Relaxed surfaces of PrMgRh (Pnma)

Miller indices refer to the conventional cell with roughly a = 7.2 Å, b = 4.2 Å, c = 8.7 Å. A slab's termination, or an adsorbate's site, needn't be the most stable one. Unless it was free, the lattice is the bulk crystal's, which may come from another functional.

A (101) slab (8 Mg, 8 Pr and 8 Rh atoms), relaxed in RPBE:
24
Lattice="4.2677 0 0 0 11.5034 0 0 0 25.4203" pbc="T T F"
Pr 3.201 11.057 7.842
Rh 1.067 8.939 8.102
Pr 1.067 5.997 8.308
Mg 3.201 3.019 8.661
Rh 1.067 1.178 9.203
Mg 3.201 8.196 9.576
Rh 3.201 5.413 10.258
Mg 1.067 10.173 10.425
Mg 1.067 3.638 10.805
Pr 3.201 1.036 11.437
Pr 1.067 7.163 11.97
Rh 3.201 9.385 12.134
Rh 1.067 2.118 13.286
Pr 3.201 4.341 13.45
Pr 1.067 10.468 13.983
Mg 3.201 7.866 14.615
Mg 3.201 1.331 14.995
Rh 1.067 6.09 15.162
Mg 1.067 3.308 15.845
Rh 3.201 10.325 16.218
Mg 1.067 8.485 16.759
Pr 3.201 5.506 17.113
Rh 3.201 2.565 17.318
Pr 1.067 0.446 17.578

A (101) slab with H added as an adsorbate (1 H, 16 Mg, 16 Pr and 16 Rh atoms), relaxed in RPBE with the first 24 atoms held:
49
Lattice="8.5353 0 0 0 11.5034 0 0 0 25.4203" pbc="T T F"
Pr 3.201 11.057 6.592
Pr 7.468 11.057 6.592
Rh 1.067 8.939 6.852
Rh 5.335 8.939 6.852
Pr 1.067 5.997 7.058
Pr 5.335 5.997 7.058
Mg 3.201 3.019 7.411
Mg 7.468 3.019 7.411
Rh 1.067 1.178 7.953
Rh 5.335 1.178 7.953
Mg 3.201 8.196 8.326
Mg 7.468 8.196 8.326
Rh 3.201 5.413 9.008
Rh 7.468 5.413 9.008
Mg 1.067 10.173 9.175
Mg 5.335 10.173 9.175
Mg 1.067 3.638 9.555
Mg 5.335 3.638 9.555
Pr 3.201 1.036 10.187
Pr 7.468 1.036 10.187
Pr 1.067 7.163 10.72
Pr 5.335 7.163 10.72
Rh 3.201 9.385 10.884
Rh 7.468 9.385 10.884
Rh 1.087 2.112 12.032
Rh 5.314 2.112 12.032
Pr 7.468 4.327 12.249
Pr 3.201 4.354 12.195
Pr 1.074 10.471 12.743
Pr 5.327 10.471 12.743
Mg 3.201 7.877 13.367
Mg 7.468 7.866 13.372
Mg 7.468 1.336 13.73
Mg 3.201 1.326 13.752
Rh 1.081 6.124 13.927
Rh 5.321 6.124 13.927
Mg 1.078 3.322 14.579
Mg 5.323 3.322 14.579
Rh 3.201 10.315 14.956
Rh 7.468 10.335 14.953
Mg 1.063 8.507 15.52
Mg 5.339 8.507 15.52
Pr 3.201 5.526 15.859
Pr 7.468 5.49 15.866
Rh 3.201 2.551 16.054
Rh 7.468 2.597 16.068
Pr 1.026 0.485 16.362
Pr 5.376 0.485 16.362
H 7.468 1.745 17.557

A (101) slab with H added as an adsorbate (1 H, 16 Mg, 16 Pr and 16 Rh atoms), relaxed in RPBE with the first 24 atoms held:
49
Lattice="8.5353 0 0 0 11.5034 0 0 0 25.4203" pbc="T T F"
Pr 3.201 11.057 6.592
Pr 7.468 11.057 6.592
Rh 1.067 8.939 6.852
Rh 5.335 8.939 6.852
Pr 1.067 5.997 7.058
Pr 5.335 5.997 7.058
Mg 3.201 3.019 7.411
Mg 7.468 3.019 7.411
Rh 1.067 1.178 7.953
Rh 5.335 1.178 7.953
Mg 3.201 8.196 8.326
Mg 7.468 8.196 8.326
Rh 3.201 5.413 9.008
Rh 7.468 5.413 9.008
Mg 1.067 10.173 9.175
Mg 5.335 10.173 9.175
Mg 1.067 3.638 9.555
Mg 5.335 3.638 9.555
Pr 3.201 1.036 10.187
Pr 7.468 1.036 10.187
Pr 1.067 7.163 10.72
Pr 5.335 7.163 10.72
Rh 3.201 9.385 10.884
Rh 7.468 9.385 10.884
Rh 1.067 2.105 12.019
Rh 5.335 2.128 12.052
Pr 3.231 4.336 12.197
Pr 7.439 4.336 12.197
Pr 5.335 10.466 12.74
Pr 1.067 10.46 12.77
Mg 3.195 7.873 13.364
Mg 7.474 7.873 13.364
Rh 1.067 6.043 13.688
Mg 3.216 1.338 13.757
Mg 7.453 1.338 13.757
Rh 5.335 6.124 13.893
Mg 1.067 3.286 14.535
Mg 5.335 3.389 14.667
Rh 3.198 10.312 14.97
Rh 7.471 10.312 14.97
Mg 5.335 8.482 15.507
Mg 1.067 8.463 15.612
Pr 3.054 5.595 15.865
Pr 7.615 5.595 15.865
Rh 3.165 2.614 16.056
Rh 7.504 2.614 16.056
Pr 1.067 0.469 16.331
Pr 5.335 0.464 16.311
H 1.067 6.798 16.828

A (101) slab (16 Mg, 16 Pr and 16 Rh atoms), relaxed in RPBE with the first 24 atoms held:
48
Lattice="8.5353 0 0 0 11.5034 0 0 0 25.4203" pbc="T T F"
Pr 3.201 11.057 6.592
Pr 7.468 11.057 6.592
Rh 1.067 8.939 6.852
Rh 5.335 8.939 6.852
Pr 1.067 5.997 7.058
Pr 5.335 5.997 7.058
Mg 3.201 3.019 7.411
Mg 7.468 3.019 7.411
Rh 1.067 1.178 7.953
Rh 5.335 1.178 7.953
Mg 3.201 8.196 8.326
Mg 7.468 8.196 8.326
Rh 3.201 5.413 9.008
Rh 7.468 5.413 9.008
Mg 1.067 10.173 9.175
Mg 5.335 10.173 9.175
Mg 1.067 3.638 9.555
Mg 5.335 3.638 9.555
Pr 3.201 1.036 10.187
Pr 7.468 1.036 10.187
Pr 1.067 7.163 10.72
Pr 5.335 7.163 10.72
Rh 3.201 9.385 10.884
Rh 7.468 9.385 10.884
Rh 1.067 2.119 12.037
Rh 5.334 2.119 12.037
Pr 3.201 4.338 12.201
Pr 7.468 4.34 12.201
Pr 1.068 10.461 12.74
Pr 5.334 10.461 12.74
Mg 3.201 7.865 13.369
Mg 7.468 7.861 13.369
Mg 3.201 1.327 13.745
Mg 7.468 1.331 13.743
Rh 1.069 6.097 13.926
Rh 5.333 6.097 13.926
Mg 1.071 3.308 14.594
Mg 5.33 3.308 14.594
Rh 3.201 10.322 14.968
Rh 7.468 10.332 14.975
Mg 1.066 8.494 15.512
Mg 5.335 8.494 15.512
Pr 3.201 5.514 15.862
Pr 7.468 5.507 15.864
Rh 3.201 2.554 16.066
Rh 7.468 2.569 16.063
Pr 1.067 0.457 16.33
Pr 5.335 0.457 16.33
